Relaxed structures: Im-3m Na(110) on Fd-3m HfW2(111)

8 cells of Na(110) on 4 of HfW2(111), with [3-31] along [1-21]; the film is strained by +2.7% and −2.7% in the plane and +0.3% along its normal. The learned potential PET-MAD placed the film on the substrate, for up to three pairs of terminations. DFT then relaxed up to 6 Å on each side of the interface, with the rest of the substrate held and the rest of the film rigid, and the same atoms of each slab alone.

The interface (Hf24Na32W48), relaxed in r2SCAN+rVV10:
104
Lattice="0 9.2568 0 -10.6888 0 0 0 0 36" pbc="T T F"
Hf -8.01 1.549 6.57
Hf -2.666 1.549 6.57
Hf -10.682 6.177 6.57
Hf -5.338 6.177 6.57
W -10.678 0.003 6.984
W -5.334 0.003 6.984
W -8.006 4.631 6.984
W -2.661 4.631 6.984
Hf -10.677 3.09 7.49
Hf -5.332 3.09 7.49
Hf -8.004 7.718 7.49
Hf -2.66 7.718 7.49
W -9.349 0.771 9.101
W -6.676 0.772 9.106
W -4.004 0.771 9.101
W -1.332 0.772 9.106
W -8.011 3.085 9.105
W -2.667 3.085 9.105
W -9.348 5.401 9.106
W -6.676 5.4 9.101
W -4.004 5.401 9.106
W -1.332 5.4 9.101
W -10.684 7.713 9.105
W -5.339 7.713 9.105
Hf -10.686 3.086 10.742
Hf -5.341 3.086 10.742
Hf -8.013 7.715 10.742
Hf -2.669 7.715 10.742
W -8.015 1.542 11.279
W -2.67 1.542 11.279
W -10.687 6.17 11.279
W -5.343 6.17 11.279
Hf -5.344 0 11.833
Hf 0 0 11.833
Hf -8.017 4.628 11.833
Hf -2.672 4.628 11.833
W -8.015 0.005 13.48
W -2.672 0.013 13.476
W -9.347 2.316 13.469
W -6.683 2.317 13.47
W -4.006 2.32 13.469
W -1.337 2.321 13.466
W -10.687 4.637 13.47
W -5.345 4.64 13.468
W -9.356 6.947 13.48
W -6.677 6.949 13.479
W -4.01 6.952 13.48
W -1.333 6.95 13.475
Hf -10.687 0.003 15.106
Hf -5.346 0.01 15.118
Hf -8.015 4.641 15.108
Hf -2.673 4.649 15.1
W -10.686 3.098 15.632
W -5.338 3.097 15.632
W -8.018 7.717 15.661
W -2.675 7.732 15.653
Hf -8.017 1.544 16.271
Hf -2.68 1.561 16.261
Hf -10.684 6.178 16.274
Hf -5.342 6.19 16.275
W -0.035 1.526 17.728
W -5.36 1.536 17.778
W -9.299 3.844 17.801
W -6.696 3.895 17.757
W -3.971 3.893 17.78
W -1.379 3.894 17.756
W -8.032 6.125 17.814
W -2.67 6.162 17.791
W -9.381 8.522 17.821
W -6.648 8.496 17.813
W -4.043 8.547 17.83
W -1.286 8.495 17.797
Na -5.191 6.139 19.826
Na -2.652 1.88 19.858
Na -0.086 5.846 19.873
Na -9.738 1.418 20.565
Na -5.727 0.574 20.731
Na -7.485 3.869 20.705
Na -8.236 7.596 20.776
Na -2.373 8.007 20.771
Na -5.146 3.204 23.503
Na -2.518 5.539 23.453
Na -1.234 2.044 23.567
Na -9.319 4.5 23.606
Na -6.46 6.681 23.647
Na -10.583 7.955 23.611
Na -7.876 0.985 23.723
Na -3.894 9.026 23.78
Na -5.874 0.386 26.595
Na -9.882 1.543 26.595
Na -3.201 2.7 26.595
Na -7.21 3.857 26.595
Na -0.529 5.014 26.595
Na -4.538 6.172 26.595
Na -8.546 7.329 26.595
Na -1.865 8.486 26.595
Na -7.878 0.969 29.558
Na -1.197 2.126 29.558
Na -5.205 3.283 29.558
Na -9.214 4.44 29.558
Na -2.533 5.597 29.558
Na -6.542 6.754 29.558
Na -10.55 7.911 29.558
Na -3.869 9.068 29.558

The strained slab of Im-3m Na(110) alone (Na32), relaxed in r2SCAN+rVV10:
32
Lattice="0 9.2568 0 -10.6888 0 0 0 0 22.4" pbc="T T F"
Na -5.894 0.363 6.796
Na -9.893 1.515 6.82
Na -3.235 2.686 6.8
Na -7.218 3.844 6.822
Na -0.541 4.979 6.806
Na -4.548 6.165 6.843
Na -8.571 7.302 6.84
Na -1.858 8.476 6.782
Na -7.862 0.955 9.714
Na -1.201 2.157 9.705
Na -5.202 3.294 9.725
Na -9.218 4.444 9.719
Na -2.522 5.604 9.716
Na -6.555 6.773 9.735
Na -10.586 7.941 9.725
Na -3.852 9.062 9.693
Na -5.858 0.411 12.654
Na -9.866 1.568 12.654
Na -3.186 2.725 12.654
Na -7.194 3.882 12.654
Na -0.514 5.039 12.654
Na -4.522 6.196 12.654
Na -8.53 7.354 12.654
Na -1.85 8.511 12.654
Na -7.862 0.994 15.618
Na -1.181 2.151 15.618
Na -5.19 3.308 15.618
Na -9.198 4.465 15.618
Na -2.518 5.622 15.618
Na -6.526 6.779 15.618
Na -10.534 7.936 15.618
Na -3.854 9.093 15.618

The interface (Hf24Na32W48), relaxed in r2SCAN+rVV10:
104
Lattice="0 9.2568 0 -10.6888 0 0 0 0 35.84" pbc="T T F"
W -9.372 0.75 6.638
W -4.027 0.75 6.638
W -6.654 0.751 6.641
W -1.309 0.751 6.641
W -8.017 3.108 6.64
W -2.672 3.108 6.64
W -9.326 5.379 6.641
W -6.699 5.378 6.638
W -3.981 5.379 6.641
W -1.355 5.378 6.638
W -5.344 7.736 6.64
W 0 7.736 6.64
Hf -10.687 3.085 8.119
Hf -5.342 3.085 8.119
Hf -8.015 7.713 8.119
Hf -2.67 7.713 8.119
W -8.015 1.541 8.746
W -2.67 1.541 8.746
W -10.687 6.17 8.746
W -5.342 6.17 8.746
Hf -8.016 4.627 9.25
Hf -2.671 4.627 9.25
Hf -5.343 9.256 9.25
Hf 0.001 9.256 9.25
W -9.353 2.314 10.918
W -6.679 2.314 10.917
W -4.009 2.314 10.918
W -1.334 2.314 10.917
W -5.344 4.626 10.915
W 0 4.626 10.915
W -9.351 6.943 10.917
W -6.681 6.942 10.918
W -4.007 6.943 10.917
W -1.336 6.942 10.918
W -8.017 9.254 10.915
W -2.672 9.254 10.915
Hf -5.344 0 12.558
Hf 0 0 12.558
Hf -8.017 4.628 12.558
Hf -2.672 4.628 12.558
W -5.345 3.089 13.115
W -0.001 3.087 13.1
W -8.011 7.72 13.099
W -2.68 7.719 13.099
Hf -0.002 6.171 13.633
Hf -8.014 1.546 13.657
Hf -2.678 1.548 13.656
Hf -5.344 6.17 13.66
W -5.348 1.543 15.307
W -0.003 1.547 15.282
W -9.354 3.858 15.272
W -6.681 3.856 15.299
W -4.014 3.859 15.304
W -1.343 3.859 15.273
W -8.016 6.169 15.269
W -2.677 6.172 15.279
W -9.355 8.487 15.26
W -6.681 8.484 15.291
W -4.01 8.492 15.29
W -1.34 8.492 15.258
Hf -0.009 6.167 16.783
Hf -8.028 1.537 16.878
Hf -2.668 1.555 16.877
Hf -5.339 6.177 16.878
W -10.675 0 17.429
W -8.049 4.631 17.458
W -2.671 4.658 17.468
W -5.364 9.239 17.465
Hf -0.022 3.124 17.823
Hf -8.088 7.678 17.807
Hf -2.592 7.747 17.807
Hf -5.354 3.086 17.888
Na -10.478 6.049 19.99
Na -3.914 0.635 20.234
Na -8.399 2.888 20.231
Na -6.607 5.653 20.174
Na -7.089 0.071 20.387
Na -0.388 0.28 20.448
Na -2.324 3.347 20.359
Na -3.688 6.291 20.405
Na -10.659 3.314 23.177
Na -6.522 2.246 23.272
Na -8.078 5.692 23.322
Na -1.35 6.854 23.264
Na -5.314 7.95 23.332
Na -3.993 4.458 23.415
Na -9.223 9.14 23.393
Na -2.608 0.997 23.486
Na -0.618 0.471 26.284
Na -4.626 1.628 26.284
Na -8.634 2.785 26.284
Na -1.954 3.942 26.284
Na -5.962 5.099 26.284
Na -9.97 6.256 26.284
Na -3.29 7.414 26.284
Na -7.298 8.571 26.284
Na -2.622 1.054 29.247
Na -6.63 2.211 29.247
Na -10.638 3.368 29.247
Na -3.958 4.525 29.247
Na -7.966 5.682 29.247
Na -1.285 6.839 29.247
Na -5.294 7.996 29.247
Na -9.302 9.153 29.247

The interface (Hf24Na32W48), relaxed in r2SCAN+rVV10:
104
Lattice="0 9.2568 0 -10.6888 0 0 0 0 35.84" pbc="T T F"
W -10.682 0.009 6.516
W -5.338 0.009 6.516
W -8.01 4.637 6.516
W -2.666 4.637 6.516
Hf -10.679 3.093 7.035
Hf -5.335 3.093 7.035
Hf -8.007 7.721 7.035
Hf -2.663 7.721 7.035
W -9.339 0.777 8.506
W -6.682 0.778 8.507
W -3.995 0.777 8.506
W -1.338 0.778 8.507
W -8.01 3.077 8.509
W -2.666 3.077 8.509
W -9.354 5.407 8.507
W -6.667 5.405 8.506
W -4.01 5.407 8.507
W -1.323 5.405 8.506
W -10.683 7.705 8.509
W -5.338 7.705 8.509
Hf -10.686 3.084 10.169
Hf -5.341 3.084 10.169
Hf -8.013 7.713 10.169
Hf -2.669 7.713 10.169
W -8.013 1.542 10.713
W -2.669 1.542 10.713
W -10.685 6.17 10.713
W -5.341 6.17 10.713
Hf -8.014 4.627 11.238
Hf -2.67 4.627 11.238
Hf -10.687 9.255 11.238
Hf -5.342 9.255 11.238
W -8.017 0 12.894
W -2.672 0 12.894
W -9.353 2.314 12.894
W -6.68 2.314 12.894
W -4.008 2.314 12.894
W -1.336 2.314 12.894
W -5.344 4.628 12.894
W 0 4.628 12.894
W -9.353 6.943 12.894
W -6.68 6.943 12.894
W -4.008 6.943 12.894
W -1.336 6.943 12.894
Hf -8.018 4.622 14.525
Hf -2.672 4.626 14.531
Hf -5.345 9.253 14.533
Hf 0 9.253 14.533
W -5.345 3.078 15.071
W -0.001 3.079 15.072
W -8.017 7.706 15.07
W -2.673 7.711 15.071
Hf -8.017 1.539 15.607
Hf -2.673 1.544 15.605
Hf -5.345 6.169 15.597
Hf -0.001 6.169 15.6
W -8.02 6.127 17.235
W -10.68 1.522 17.272
W -5.354 1.519 17.275
W -9.332 3.861 17.268
W -6.706 3.86 17.257
W -3.994 3.878 17.27
W -1.355 3.881 17.276
W -2.674 6.152 17.261
W -9.37 8.486 17.281
W -6.664 8.486 17.28
W -4.027 8.507 17.274
W -1.316 8.507 17.276
Hf -8.019 1.5 18.631
Hf -2.67 1.565 18.617
Hf -5.346 6.181 18.61
Hf -0.004 6.182 18.617
Na -10.609 0.076 20.244
Na -2.74 4.59 20.198
Na -5.364 0.028 20.253
Na -5.838 3.347 20.331
Na -8.017 7.175 20.291
Na -2.631 7.691 20.271
Na -10.326 3.365 20.352
Na -2.701 1.697 21.973
Na -5.584 6.187 22.716
Na -7.532 0.41 22.951
Na -10.331 7.128 22.993
Na -8.432 4.115 23.224
Na -1.985 4.797 23.508
Na -0.114 1.529 23.627
Na -5.032 2.706 23.69
Na -3.228 8.308 23.675
Na -9.28 0.924 26.319
Na -2.6 2.081 26.319
Na -6.608 3.238 26.319
Na -10.616 4.396 26.319
Na -3.936 5.553 26.319
Na -7.944 6.71 26.319
Na -1.264 7.867 26.319
Na -5.272 9.024 26.319
Na -7.276 0.35 29.283
Na -0.595 1.507 29.283
Na -4.604 2.664 29.283
Na -8.612 3.821 29.283
Na -1.931 4.978 29.283
Na -5.94 6.135 29.283
Na -9.948 7.292 29.283
Na -3.268 8.449 29.283
